Relaxed point defects in In3ScS6 (I41/amd)

Each is one defect in a periodic cell, named by the atoms that it adds and removes. Nearby atoms may have rearranged, and its site needn't be the most stable one. Unless it was free, the lattice is the bulk crystal's, which may come from another functional.

One S vacancy (In24S47Sc8, charge +2), relaxed in r2SCAN+rVV10:
79
Lattice="-7.5542 -7.5542 0 7.5542 -7.5542 0 -3.7771 -3.7771 16.3877" pbc="T T T"
S -1.79 -9.471 0.017
S 1.788 -9.472 0.015
Sc 0 -7.555 -0.001
S -1.806 -5.668 0.038
S 1.806 -5.667 0.031
Sc -0.002 -3.781 0.014
S -1.772 -13.282 0.064
S 1.78 -13.276 0.062
In -3.809 -9.358 1.407
In 3.806 -9.355 1.407
S 0.005 -11.565 2.585
S 0.005 -7.546 2.582
S 0.006 -3.834 2.575
In -2.011 -12.959 2.703
In 2.018 -12.965 2.697
In -1.698 -5.69 2.744
In 1.71 -5.693 2.734
S -3.845 -7.348 2.843
S 3.851 -7.346 2.844
S -3.914 -11.361 2.854
S -3.636 -3.81 2.85
S -2.058 -13.217 5.311
S -5.493 -5.667 5.31
S -2.069 -5.68 5.355
S 2.075 -5.677 5.354
In -3.792 -7.723 5.541
In 3.794 -7.718 5.543
In -3.826 -11.168 5.585
In 3.825 -11.172 5.576
S -1.964 -9.464 5.624
S 1.969 -9.463 5.616
S -5.652 -9.424 5.658
S 5.65 -9.425 5.652
In 0.001 -13.21 6.7
In 0.003 -5.663 6.717
S -3.777 -11.251 8.223
S 3.785 -11.254 8.215
S -7.549 -11.249 8.214
S -0.001 -11.248 8.197
Sc -9.432 -9.437 8.219
Sc -5.669 -9.437 8.229
Sc -1.884 -9.44 8.206
Sc 1.89 -9.448 8.197
S -7.551 -7.625 8.205
S -3.777 -7.639 8.2
S 0.008 -7.648 8.192
S 3.779 -7.64 8.204
In -3.779 -13.234 9.713
In -3.776 -5.681 9.709
S -9.403 -9.46 10.778
S -1.832 -9.45 10.772
S 1.854 -9.466 10.761
S -5.719 -9.446 10.792
In -7.552 -11.181 10.902
In 0 -11.182 10.894
In -7.572 -7.732 10.894
In 0.023 -7.737 10.883
S 1.689 -13.249 11.022
S -1.686 -5.696 11.02
S -5.847 -13.236 11.052
S -1.71 -13.232 11.052
S -0.03 -14.972 13.582
S -7.576 -11.539 13.57
S 0.017 -11.537 13.565
S 0.026 -7.427 13.575
In -5.54 -5.738 13.628
In -2.019 -5.746 13.62
S -3.775 -3.837 13.56
In -5.523 -13.239 13.674
In -2.046 -13.238 13.665
S -3.782 -15.104 13.828
S -3.784 -11.417 13.832
S -3.781 -7.528 13.829
In -7.54 -9.484 14.914
In -0.005 -9.486 14.916
Sc 3.784 -11.3 15.936
Sc -3.779 -15.117 16.319
S -5.505 -5.589 16.374
S -2.045 -5.598 16.368

One Sc vacancy (In24S48Sc7, charge -3), relaxed in r2SCAN+rVV10:
79
Lattice="-7.5542 -7.5542 0 7.5542 -7.5542 0 -3.7771 -3.7771 16.3877" pbc="T T T"
S -1.76 -9.472 -0.001
Sc 0 -7.555 -0.002
S -1.763 -5.64 0.004
S 1.761 -5.639 -0.001
Sc -0.002 -3.629 0.025
S 1.769 -1.804 0.036
S -1.769 -1.796 0.051
In -3.805 -9.516 1.399
In 3.799 -9.523 1.402
In 1.692 -13.38 2.541
S 0.003 -11.447 2.512
In -1.683 -13.378 2.556
S 0.001 -7.509 2.567
S 0.003 -3.84 2.616
In -1.745 -5.668 2.664
In 1.747 -5.67 2.66
S -3.734 -11.553 2.823
S -3.735 -7.452 2.829
S 3.735 -7.453 2.827
S -3.818 -4 2.829
S -7.549 -7.55 2.985
S 2.054 -5.672 5.349
S -2.099 -13.2 5.367
In -3.752 -11.186 5.448
In 3.791 -7.704 5.448
S -2.053 -5.671 5.352
S -5.45 -5.647 5.369
In 3.752 -11.193 5.466
In -3.792 -7.699 5.463
S -5.598 -9.468 5.633
S 5.597 -9.476 5.636
S -1.936 -9.423 5.64
S 1.936 -9.428 5.641
In 0.003 -13.239 6.636
In 0 -5.673 6.699
S -0.001 -11.259 8.179
S -7.55 -11.249 8.2
S -3.779 -11.244 8.181
S 3.78 -11.24 8.212
Sc 1.883 -9.453 8.191
Sc -5.658 -9.433 8.192
Sc -1.888 -9.444 8.192
S -7.554 -7.645 8.173
S -3.774 -7.628 8.206
S 0.004 -7.642 8.203
S 3.776 -7.639 8.185
Sc -1.887 -1.889 8.193
In -3.774 -13.215 9.685
In -3.778 -5.649 9.749
S -5.709 -9.457 10.743
S -1.836 -9.464 10.744
S -9.37 -9.411 10.749
S 1.824 -9.421 10.75
In -7.563 -11.182 10.936
In 0.017 -11.19 10.922
In -7.525 -7.693 10.92
In -0.019 -7.701 10.934
S -5.827 -13.214 11.035
S -1.722 -13.216 11.032
S 1.676 -13.242 11.015
S -1.674 -5.687 11.016
S -3.78 -3.784 13.4
S 0.04 -14.885 13.556
S -7.509 -11.435 13.557
S -0.043 -11.436 13.557
S -0.04 -7.333 13.56
In -5.521 -13.215 13.727
In -2.033 -13.219 13.718
S -3.779 -15.049 13.767
S -3.776 -11.373 13.817
In -5.469 -5.505 13.846
In -2.093 -5.514 13.821
S -3.782 -7.441 13.871
In -7.575 -9.365 14.981
In 0.027 -9.37 14.985
S -5.544 -17.085 16.343
S -2.006 -17.09 16.334
Sc -3.772 -15.258 16.357
S -2.013 -13.246 16.38

One Sc vacancy (In24S48Sc7, charge -2, atomic moments summing to 0.6 μB), relaxed in r2SCAN+rVV10:
79
Lattice="-7.5542 -7.5542 0 7.5542 -7.5542 0 -3.7771 -3.7771 16.3877" pbc="T T T"
S -1.76 -5.631 0.011
S 1.76 -5.629 0.005
S -5.814 -9.319 0.091
Sc -0.001 -3.637 0.053
S -1.741 -1.763 0.097
In -3.792 -9.519 1.4
In 3.79 -9.524 1.401
In -1.723 -13.384 2.495
S 0.003 -11.499 2.497
In -5.828 -5.834 2.489
S 0 -7.504 2.566
S 0.001 -3.836 2.633
In -1.748 -5.665 2.682
In 1.747 -5.667 2.675
S -3.733 -11.559 2.811
S -3.741 -7.453 2.822
S 3.739 -7.452 2.819
S -3.821 -4.003 2.818
S -7.553 -7.584 2.921
S -2.064 -13.228 5.324
S -5.483 -5.676 5.327
S -2.067 -5.678 5.352
S 2.066 -5.675 5.35
In -3.735 -11.202 5.451
In 3.735 -11.204 5.465
In -3.797 -7.712 5.47
In 3.795 -7.71 5.457
S -5.596 -9.485 5.628
S 5.593 -9.484 5.632
S -1.931 -9.432 5.636
S 1.932 -9.432 5.638
In 0.003 -13.231 6.658
In -0.002 -5.67 6.69
S -7.556 -11.253 8.201
S -3.771 -11.255 8.178
S 0.004 -11.254 8.186
S 3.772 -11.244 8.203
Sc -5.661 -9.447 8.188
Sc -1.888 -9.443 8.192
Sc 1.886 -9.44 8.196
S -7.547 -7.643 8.183
S -3.78 -7.633 8.199
S -0.003 -7.632 8.206
S 3.781 -7.635 8.183
Sc -1.888 -1.889 8.192
In -3.773 -13.219 9.695
In -3.778 -5.657 9.727
S -5.707 -9.456 10.746
S -1.84 -9.457 10.749
S -9.368 -9.403 10.751
S 1.821 -9.404 10.756
In -7.57 -11.177 10.926
In 0.024 -11.178 10.914
In -7.509 -7.684 10.92
In -0.038 -7.686 10.933
S -5.84 -13.211 11.034
S -1.708 -13.211 11.031
S 1.709 -13.214 11.056
S -1.709 -5.659 11.059
S 3.777 -11.302 13.462
S 0.046 -14.882 13.568
S -7.515 -11.435 13.566
S -0.036 -11.434 13.563
S -0.042 -7.327 13.573
In -5.522 -13.219 13.71
In -2.029 -13.219 13.701
S -3.776 -15.051 13.751
S -3.776 -11.379 13.818
In 2.053 -13.052 13.896
S -3.779 -7.39 13.887
In -2.055 -5.502 13.886
In -7.564 -9.363 14.982
In 0.017 -9.367 14.983
S -2.033 -17.122 16.287
Sc -3.772 -15.25 16.331
S 2.039 -9.567 16.29
S -5.535 -13.256 16.379
S -2.015 -13.254 16.372
Sc -3.776 -11.331 16.386

One In vacancy (In23S48Sc8, charge -3), loosely relaxed in r2SCAN+rVV10:
79
Lattice="-7.5542 -7.5542 0 7.5542 -7.5542 0 -3.7771 -3.7771 16.3877" pbc="T T T"
Sc 0.004 -15.089 0.016
S -1.803 -13.222 0.039
S 1.811 -13.219 0.036
Sc 0.005 -11.351 0.016
In -3.776 -9.443 1.474
In 3.78 -9.443 1.476
S 0.011 -7.493 2.527
S 0.004 -3.834 2.526
S 0.005 -15.059 2.558
S 0.007 -11.384 2.559
In -1.74 -5.666 2.731
In 1.758 -5.66 2.726
S -3.773 -11.492 2.815
S -3.767 -7.395 2.814
S 3.779 -7.394 2.814
S -3.767 -3.941 2.812
In -1.719 -13.22 2.9
In 1.733 -13.224 2.892
S -2.026 -5.673 5.338
S 2.032 -5.669 5.338
S -2.055 -13.224 5.405
S -5.492 -5.674 5.401
In -3.68 -11.238 5.534
In 3.68 -11.238 5.526
In -3.877 -7.664 5.523
In 3.882 -7.66 5.519
S -5.585 -9.54 5.635
S -1.973 -9.359 5.633
S 1.977 -9.357 5.63
S -1.969 -1.986 5.635
In 0.002 -5.671 6.699
S -7.552 -11.274 8.226
S -3.801 -11.232 8.219
S 0.004 -11.219 8.162
S 3.795 -11.232 8.215
Sc -1.826 -9.513 8.186
Sc 1.827 -9.507 8.186
Sc -9.379 -9.385 8.19
Sc -5.731 -9.381 8.19
S -7.556 -7.67 8.156
S -3.757 -7.661 8.214
S 3.761 -7.66 8.212
S -0.002 -7.62 8.227
In -3.75 -13.227 9.646
In -3.801 -5.669 9.644
In 0.003 -11.158 10.71
In -7.551 -7.732 10.706
S -9.407 -9.464 10.795
S -5.696 -9.464 10.795
S -1.844 -9.422 10.79
S 1.851 -9.423 10.79
In -7.552 -11.168 10.885
In 0.002 -7.711 10.884
S -5.825 -13.22 11.041
S -1.706 -13.226 11.023
S 1.709 -13.223 11.023
S -1.727 -5.662 11.039
S 0.002 -14.952 13.502
S -0.001 -11.492 13.502
In -2.016 -13.238 13.641
S -7.552 -11.504 13.56
S -0.001 -7.385 13.563
In -5.54 -5.652 13.647
In -5.508 -13.237 13.666
In -2.048 -5.655 13.66
S -3.769 -15.068 13.828
S -3.769 -11.403 13.8
S -3.788 -7.488 13.798
S -3.785 -3.822 13.828
In 0.04 -9.47 14.894
In -7.587 -9.421 14.893
S -5.567 -13.222 16.371
S -1.969 -13.225 16.356
Sc -3.767 -11.329 16.364
S -5.581 -9.448 16.366
S -1.969 -9.44 16.362
Sc -3.782 -7.56 16.361
S -5.578 -5.66 16.357
S -1.981 -5.668 16.367

One interstitial S atom (In24S49Sc8, charge -2), loosely relaxed in r2SCAN+rVV10:
81
Lattice="-7.5542 -7.5542 0 7.5542 -7.5542 0 -3.7771 -3.7771 16.3877" pbc="T T T"
S 1.766 -9.487 0.004
S 1.791 -5.722 0.049
Sc -0.124 -3.865 0.006
S -1.783 -1.876 0.025
Sc 0 -7.581 0.06
S -1.808 -5.736 0.088
S -4.805 -7.073 0.572
In 3.774 -9.48 1.464
In -3.873 -9.257 1.456
S 0.148 -11.559 2.483
S -7.562 -7.612 2.54
In -1.69 -13.292 2.637
S 0.102 -7.513 2.629
S -0.046 -3.857 2.617
In -5.706 -5.91 2.742
In 1.78 -5.595 2.675
S -3.728 -11.442 2.805
S 3.782 -7.401 2.844
In -1.7 -5.751 2.824
S -3.77 -4.002 2.838
S -3.569 -7.507 3.307
S -2.035 -13.208 5.326
In 3.745 -11.157 5.442
In -3.712 -11.127 5.424
S -5.47 -5.661 5.433
S 2.106 -5.624 5.363
In 3.764 -7.685 5.469
S -2.005 -5.598 5.502
S 5.592 -9.426 5.62
S -5.551 -9.422 5.712
S 1.92 -9.421 5.655
S -1.828 -9.484 5.775
In -3.653 -7.683 5.776
In -0.003 -13.176 6.714
In 0.082 -5.649 6.759
Sc -1.889 -16.968 8.174
S -7.564 -11.217 8.229
S -3.768 -11.249 8.2
S 3.78 -11.228 8.186
Sc -5.665 -9.459 8.242
Sc 1.9 -9.431 8.22
S -7.552 -7.628 8.198
S 0.019 -7.637 8.241
S 3.776 -7.613 8.186
S 0.038 -11.263 8.283
Sc -1.856 -9.491 8.291
S -3.755 -7.669 8.353
In -3.794 -13.206 9.711
In -3.803 -5.592 9.734
S -1.904 -16.955 10.734
S -5.769 -9.439 10.795
S -1.789 -9.449 10.832
S 1.893 -9.445 10.782
In -7.644 -11.147 10.92
In -7.597 -7.691 10.908
In 0.061 -7.711 10.948
S -5.895 -13.151 10.972
S -1.739 -13.202 11.049
S 1.683 -13.234 11.039
In 0.047 -11.174 11.001
S -1.729 -5.699 11.027
S -0.067 -14.94 13.548
S -7.654 -11.472 13.503
S -0.038 -7.406 13.541
S -0.016 -11.514 13.587
S -4.098 -14.788 13.691
In -2.114 -13.227 13.711
In -5.566 -12.842 13.657
In -2.173 -5.973 13.66
S -3.812 -4.067 13.719
S -3.97 -7.73 13.8
In -5.602 -5.789 13.77
S -3.667 -11.219 13.872
In -0.043 -9.438 14.929
In -7.619 -9.473 15.011
S -2.51 -16.677 15.296
Sc -3.954 -15.084 16.326
Sc -11.012 -11.308 16.295
S -2.059 -6.042 16.283
S -5.63 -13.155 16.384
S 1.95 -9.535 16.38

One interstitial Sc atom (In24S48Sc9, charge +3), relaxed in r2SCAN+rVV10:
81
Lattice="-7.5542 -7.5542 0 7.5542 -7.5542 0 -3.7771 -3.7771 16.3877" pbc="T T T"
S -1.798 -13.2 0.032
S 1.796 -13.198 0.028
S -1.8 -5.688 0.032
S 1.798 -5.688 0.031
S -1.783 -1.891 0.008
S 1.782 -1.89 0.005
In -3.785 -9.444 1.429
In 3.78 -9.445 1.427
S 0.004 -15.015 2.586
S 0 -11.368 2.557
S 0 -7.516 2.559
S 0.003 -3.87 2.584
In -1.801 -13.292 2.69
In 1.806 -13.289 2.685
In -1.803 -5.59 2.688
In 1.804 -5.598 2.688
S -3.721 -11.478 2.854
S -3.722 -7.411 2.853
S 3.723 -7.413 2.853
S -3.832 -3.922 2.854
Sc -0.001 -9.443 4.089
S -2.037 -13.176 5.339
S -2.035 -5.718 5.338
S 2.037 -5.718 5.339
S -5.516 -5.622 5.34
In 3.839 -11.251 5.514
In -3.837 -11.248 5.509
In -3.839 -7.651 5.5
In 3.837 -7.65 5.505
S -5.568 -9.448 5.606
S -1.911 -9.447 5.643
S 1.911 -9.448 5.645
S 5.566 -9.448 5.609
In 0 -13.225 6.76
In -0.002 -5.662 6.76
Sc -1.894 -16.997 8.225
S -7.551 -11.23 8.187
S -3.754 -11.244 8.161
S 0.003 -11.232 8.225
S 3.754 -11.244 8.164
Sc -5.655 -9.44 8.224
S -7.551 -7.656 8.19
S 0 -7.656 8.225
S -3.752 -7.642 8.158
S 3.754 -7.644 8.16
Sc -1.885 -9.444 8.346
Sc 1.886 -9.443 8.349
In -3.777 -13.22 9.684
In -3.776 -5.669 9.686
S -9.401 -9.433 10.76
S -5.701 -9.447 10.76
S -1.843 -9.447 10.83
S 1.847 -9.436 10.834
In -7.56 -11.164 10.906
In 0.01 -11.188 10.942
In -7.543 -7.717 10.907
In -0.005 -7.695 10.94
S -5.851 -13.211 11.012
S -1.702 -13.225 11.011
S 1.716 -13.226 11.029
S -1.713 -5.659 11.028
S 0.004 -14.941 13.553
In -5.53 -13.21 13.646
In -2.03 -13.231 13.638
S -7.561 -11.5 13.551
S 0.005 -11.513 13.571
S -0.008 -7.373 13.572
S -3.787 -15.063 13.746
In -5.508 -5.673 13.675
In -2.052 -5.66 13.668
S -3.772 -11.379 13.751
S -3.774 -7.513 13.815
S -3.786 -3.821 13.817
In -7.556 -9.444 14.903
In -0.001 -9.444 14.905
Sc -3.779 -15.106 16.229
Sc -3.777 -11.333 16.235
S -5.559 -13.218 16.366
S -1.996 -13.222 16.361
Sc 3.776 -11.326 16.353
Sc -3.779 -7.564 16.35

One interstitial In atom (In25S48Sc8, charge +3), relaxed in r2SCAN+rVV10:
81
Lattice="-7.5542 -7.5542 0 7.5542 -7.5542 0 -3.7771 -3.7771 16.3877" pbc="T T T"
S -1.796 -13.195 0.034
S 1.795 -13.195 0.028
S -1.799 -5.693 0.035
S 1.796 -5.691 0.032
S -1.785 -1.89 0.005
S 1.782 -1.89 0
In -3.789 -9.444 1.428
In 3.783 -9.446 1.428
S 0.003 -15.018 2.577
S 0 -11.376 2.556
S 0 -7.509 2.558
S 0.005 -3.87 2.577
In -1.798 -13.292 2.695
In 1.803 -13.289 2.687
In -1.798 -5.592 2.695
In 1.803 -5.6 2.692
S -3.729 -7.409 2.85
S -3.728 -11.479 2.852
S 3.732 -7.413 2.854
S -3.825 -3.924 2.854
In 0 -9.444 4.102
S -2.035 -13.175 5.341
S -2.036 -5.718 5.341
S 2.037 -5.72 5.341
S -5.515 -5.618 5.34
In -3.857 -11.247 5.501
In 3.858 -11.246 5.508
In -3.859 -7.651 5.494
In 3.858 -7.649 5.501
S -5.59 -9.448 5.617
S -1.944 -9.448 5.634
S 1.942 -9.446 5.637
S 5.591 -9.446 5.62
In 0.002 -13.232 6.76
In -0.001 -5.657 6.761
Sc -1.893 -16.995 8.232
S -7.552 -11.233 8.199
S -3.755 -11.243 8.157
S 0.003 -11.229 8.216
S 3.755 -11.241 8.162
Sc -5.655 -9.441 8.232
S -7.55 -7.652 8.201
S -0.002 -7.661 8.217
S -3.752 -7.643 8.155
S 3.754 -7.645 8.159
Sc -1.883 -9.446 8.345
Sc 1.882 -9.443 8.35
In -3.777 -13.219 9.681
In -3.777 -5.668 9.681
S -9.403 -9.434 10.767
S -5.698 -9.45 10.767
S -1.841 -9.447 10.827
S 1.846 -9.434 10.833
In -7.56 -11.164 10.911
In 0.012 -11.189 10.942
In -7.541 -7.72 10.913
In -0.008 -7.693 10.941
S -5.853 -13.212 11.009
S -1.7 -13.225 11.008
S 1.715 -13.226 11.029
S -1.714 -5.659 11.026
S 0.003 -14.939 13.556
In -5.533 -13.211 13.643
In -2.031 -13.231 13.634
S -7.562 -11.502 13.554
S 0.003 -11.514 13.572
S -0.01 -7.374 13.573
S -3.788 -15.063 13.745
S -3.774 -11.379 13.748
In -5.506 -5.673 13.675
In -2.055 -5.66 13.667
S -3.775 -7.515 13.812
S -3.786 -3.819 13.813
In -7.554 -9.444 14.906
In 0 -9.444 14.909
Sc -3.778 -15.1 16.226
Sc -3.776 -11.338 16.23
Sc -3.78 -7.566 16.348
S -5.559 -13.218 16.368
S -1.995 -13.221 16.362
Sc 3.776 -11.324 16.351

One interstitial In atom (In25S48Sc8, charge +1), loosely relaxed in r2SCAN+rVV10:
81
Lattice="-7.5542 -7.5542 0 7.5542 -7.5542 0 -3.7771 -3.7771 16.3877" pbc="T T T"
S -1.81 -13.233 0.005
S -1.791 -9.444 0.001
S -1.809 -5.662 0.002
S -1.84 -1.896 0.006
In -3.831 -9.445 1.456
In 3.709 -9.445 1.457
S -0.03 -11.526 2.515
S -7.513 -7.58 2.546
S -0.027 -7.368 2.513
S 0.046 -3.754 2.542
In -1.764 -13.378 2.727
In -5.753 -5.8 2.667
In -1.757 -5.511 2.723
In 1.801 -5.539 2.668
S -3.714 -11.481 2.833
S -3.712 -7.408 2.832
S 3.779 -7.378 2.867
S -3.772 -3.96 2.863
In 1.285 -9.448 3.285
S -5.46 -5.658 5.335
S 2.094 -5.677 5.337
S -2.004 -13.202 5.385
S -2.003 -5.688 5.383
In -3.743 -11.168 5.478
In -3.741 -7.723 5.474
In 3.867 -11.238 5.569
S -5.581 -9.445 5.619
S -1.878 -9.447 5.621
S 5.632 -9.445 5.648
In 3.868 -7.654 5.57
S 1.995 -9.445 5.779
In 0.06 -13.215 6.738
In 0.059 -5.667 6.74
S -7.536 -11.237 8.206
S -3.76 -11.241 8.169
S 0.022 -11.237 8.229
S 3.781 -11.244 8.221
Sc -9.422 -9.441 8.232
Sc -5.646 -9.438 8.196
Sc -1.871 -9.438 8.2
S -7.537 -7.644 8.204
S -3.759 -7.636 8.168
S 0.027 -7.649 8.229
S 3.777 -7.646 8.222
Sc 1.9 -9.446 8.386
In -3.785 -13.191 9.689
In -3.777 -5.693 9.697
S -9.371 -9.441 10.775
S -5.678 -9.446 10.757
S -1.843 -9.442 10.761
In -7.526 -11.166 10.906
In -0.018 -11.18 10.93
S 1.84 -9.443 10.871
In -7.518 -7.719 10.902
In -0.021 -7.703 10.926
S -5.854 -13.224 11.022
S -1.709 -13.231 11.006
S 1.708 -13.217 11.036
S -1.712 -5.655 11.024
S -0.03 -14.939 13.535
S -7.577 -11.503 13.538
In -2.091 -13.233 13.606
S -0.039 -11.517 13.551
S -0.032 -7.379 13.552
In -2.08 -5.661 13.64
S -3.832 -15.077 13.746
In -5.564 -13.221 13.683
S -3.824 -11.374 13.741
In -5.549 -5.674 13.692
S -3.807 -7.505 13.792
S -3.816 -3.831 13.798
In -7.547 -9.443 14.881
In 0.009 -9.449 14.882
Sc -3.799 -15.131 16.26
S -2.026 -13.225 16.277
Sc -3.795 -11.315 16.255
Sc 3.761 -11.345 16.347
Sc -3.79 -7.553 16.342
S -1.985 -5.669 16.317
S -1.982 -17.003 16.373
S -1.979 -9.445 16.375

One interstitial In atom (In25S48Sc8, charge +2, atomic moments summing to 0.6 μB), loosely relaxed in r2SCAN+rVV10:
81
Lattice="-7.5542 -7.5542 0 7.5542 -7.5542 0 -3.7771 -3.7771 16.3877" pbc="T T T"
S -1.805 -13.228 0.018
S 1.813 -13.212 0.009
S 1.765 -9.449 0.005
S -1.797 -5.66 0.014
S 1.81 -5.675 0.009
In -3.775 -9.446 1.447
In 3.836 -9.445 1.389
S -0.013 -15.118 2.549
S -0.06 -11.513 2.524
S -0.056 -7.378 2.519
S -0.009 -3.775 2.546
In -1.845 -13.41 2.699
In -5.797 -5.8 2.694
In -1.84 -5.482 2.695
In 1.76 -5.539 2.694
S -3.728 -11.503 2.825
S -3.732 -7.387 2.824
S 3.673 -11.432 2.875
S 3.672 -7.463 2.879
In 0.987 -9.445 3.47
S -2.015 -13.213 5.346
S -5.465 -5.652 5.332
S -2.012 -5.678 5.344
S 2.089 -5.686 5.333
In -3.728 -11.175 5.478
In -3.724 -7.719 5.469
In 3.866 -11.237 5.58
S -5.553 -9.446 5.599
S -1.85 -9.449 5.588
S 5.624 -9.446 5.64
In 3.865 -7.656 5.582
S 1.979 -9.447 5.775
In 0.048 -13.222 6.73
In 0.048 -5.663 6.732
S -3.747 -7.636 8.148
S -7.534 -11.236 8.194
S -3.75 -11.244 8.154
S 0.018 -11.242 8.224
S 3.775 -11.24 8.216
Sc -9.422 -9.441 8.233
Sc -5.64 -9.437 8.187
Sc -1.863 -9.44 8.192
S 3.769 -7.651 8.219
S -7.537 -7.645 8.194
S 0.027 -7.647 8.219
Sc 1.892 -9.45 8.422
In -3.77 -13.191 9.688
In -3.762 -5.698 9.688
S -5.676 -9.44 10.745
S -1.847 -9.441 10.748
S -9.37 -9.441 10.772
In -7.52 -11.163 10.898
In -0.037 -11.187 10.93
S 1.83 -9.45 10.888
In -7.521 -7.718 10.897
In -0.029 -7.7 10.92
S -5.845 -13.224 11.016
S -1.705 -13.237 11.02
S 1.712 -13.217 11.013
S -1.7 -5.65 11.023
S 0.002 -14.935 13.547
S -7.546 -11.503 13.541
In -2.042 -13.241 13.646
S -0.012 -11.523 13.564
S -0.007 -7.377 13.556
In -5.502 -5.671 13.633
In -2.044 -5.654 13.649
In -5.53 -13.225 13.656
S -3.788 -15.078 13.761
S -3.777 -11.385 13.754
S -3.766 -7.507 13.787
S -3.779 -3.819 13.793
In -7.538 -9.446 14.884
In 0.013 -9.447 14.883
Sc -3.779 -11.315 16.249
Sc -3.784 -15.131 16.257
Sc -11.308 -11.325 16.332
Sc -3.752 -7.557 16.327
S -5.548 -5.666 16.333
S -5.544 -13.221 16.375
S -1.966 -5.662 16.357

S in place of one Sc atom (In24S49Sc7, charge -1), loosely relaxed in r2SCAN+rVV10:
80
Lattice="-7.5542 -7.5542 0 7.5542 -7.5542 0 -3.7771 -3.7771 16.3877" pbc="T T T"
Sc 0.075 -11.296 0.006
S 1.885 -5.703 0.01
S -2.017 -12.64 0.145
S -5.652 -9.465 0.112
Sc 0.237 -3.794 0.055
In -3.639 -9.562 1.455
In 3.78 -9.462 1.522
In -5.898 -5.918 2.48
S 0.136 -11.403 2.563
S 0.01 -7.504 2.552
S 0.052 -3.851 2.601
In -1.673 -13.179 2.712
In -1.728 -5.665 2.674
In 1.761 -5.698 2.741
S -0.167 -15.106 2.772
S -3.75 -7.437 2.801
S 3.78 -7.402 2.838
S -3.786 -4.004 2.781
S -3.737 -11.519 2.946
S -5.491 -5.684 5.285
S -2.07 -5.672 5.333
S -2.089 -13.2 5.412
In 3.717 -11.2 5.41
In -3.798 -7.709 5.441
S 2.066 -5.681 5.387
In -3.77 -11.171 5.536
In 3.795 -7.719 5.468
S -5.626 -9.455 5.644
S 5.587 -9.492 5.599
S -1.935 -9.423 5.647
S 1.921 -9.423 5.629
In 0.028 -13.215 6.656
In -0.023 -5.676 6.685
Sc -1.91 -1.917 8.147
S -7.566 -11.259 8.201
S -0.002 -11.251 8.196
S 3.752 -11.261 8.151
S -3.785 -11.232 8.224
Sc -5.677 -9.442 8.192
Sc -1.887 -9.437 8.19
Sc 1.877 -9.448 8.189
S -7.577 -7.654 8.156
S -3.782 -7.638 8.175
S -0.011 -7.621 8.228
S 3.769 -7.648 8.187
In -3.797 -13.233 9.681
In -3.731 -5.664 9.658
S -9.451 -9.458 10.717
S -5.765 -9.422 10.757
S -1.851 -9.415 10.762
S 1.826 -9.411 10.759
In -7.626 -7.715 10.824
In -7.596 -11.173 10.909
In -0.005 -11.132 10.921
In -0.033 -7.66 10.923
S -5.854 -13.194 11.034
S -1.712 -13.195 11.009
S 1.705 -13.222 10.955
S -1.776 -5.612 11.135
S -0.053 -14.996 13.486
S 0.042 -11.518 13.548
S 0.012 -7.357 13.53
In -5.554 -5.948 13.494
S -7.559 -11.458 13.566
In -5.505 -13.213 13.705
In -2.051 -13.154 13.659
S -3.744 -15.017 13.786
S -3.787 -11.335 13.782
S -3.644 -7.505 13.83
In -1.972 -5.591 13.949
S 3.51 -11.471 14.018
In 0.101 -9.428 14.887
In -7.556 -9.424 15.018
S 2.929 -11.579 16.027
S -2.049 -17.05 16.283
S -1.912 -13.166 16.342
S -5.563 -5.904 16.295
S -5.487 -13.069 16.358
Sc -3.713 -11.28 16.367
S -5.504 -9.348 16.382

S in place of one In atom (In23S49Sc8, charge +1), loosely relaxed in r2SCAN+rVV10:
80
Lattice="-7.5542 -7.5542 0 7.5542 -7.5542 0 -3.7771 -3.7771 16.3877" pbc="T T T"
S 1.793 -9.463 0.006
Sc -0.018 -7.577 -0.002
S 1.813 -5.681 -0.001
S -1.796 -1.907 0.009
In -3.782 -9.427 1.452
In 3.775 -9.442 1.498
S -0.013 -11.368 2.537
S 0.019 -3.814 2.543
S 0.007 -15.043 2.555
S 0.003 -7.484 2.562
In -1.736 -13.209 2.703
In 1.734 -13.201 2.683
In -1.728 -5.644 2.698
In 1.751 -5.648 2.709
S -3.767 -11.476 2.839
S -3.777 -7.366 2.823
S 3.784 -7.371 2.846
S -3.781 -3.941 2.855
S -2.048 -13.172 5.373
S -5.507 -5.624 5.365
S -2.07 -5.639 5.361
S 2.082 -5.634 5.369
In 3.753 -11.154 5.514
In -3.751 -11.14 5.497
In -3.777 -7.67 5.472
In 3.786 -7.667 5.496
S -5.589 -9.416 5.633
S -1.896 -9.393 5.605
S 1.906 -9.396 5.611
S 5.587 -9.425 5.642
In 0.003 -13.177 6.747
In 0.002 -5.685 6.703
S -7.547 -11.212 8.145
Sc -1.853 -9.3 8.088
Sc 1.848 -9.304 8.094
Sc -1.893 -16.963 8.21
S -3.691 -11.148 8.234
S 3.696 -11.144 8.243
Sc -5.646 -9.407 8.202
S -7.549 -7.61 8.225
S -3.776 -7.583 8.192
S 3.779 -7.591 8.203
S -0.002 -11.168 8.261
S 0 -7.585 8.282
In -3.809 -13.14 9.687
In -3.745 -5.59 9.688
In -7.548 -11.256 10.809
S -9.393 -9.486 10.767
S -5.707 -9.484 10.762
In -0.001 -11.424 10.868
S -1.652 -9.376 10.928
S 1.653 -9.377 10.935
In -7.552 -7.781 10.924
S -1.746 -13.282 11.043
S 1.745 -13.281 11.044
S -5.834 -13.244 11.005
S -1.718 -5.693 11
S 0 -8.141 11.196
S -0.003 -7.616 13.304
In -5.408 -13.087 13.53
S -7.554 -11.577 13.516
S -0.003 -11.589 13.525
In -2.149 -5.542 13.516
S -0.004 -14.995 13.553
In -2.031 -13.269 13.724
In -5.533 -5.717 13.73
S -3.828 -15.034 13.789
S -3.668 -11.321 13.811
S 3.666 -11.331 13.803
S -3.734 -7.481 13.79
In -0.004 -9.569 14.903
In -7.549 -9.516 14.898
S -5.614 -13.237 16.287
S -1.942 -5.677 16.279
S -5.596 -17.012 16.386
S -1.986 -17.005 16.359
Sc -3.807 -15.118 16.369
S -5.565 -9.445 16.37
Sc -3.748 -7.557 16.372
Sc -3.766 -3.795 16.377
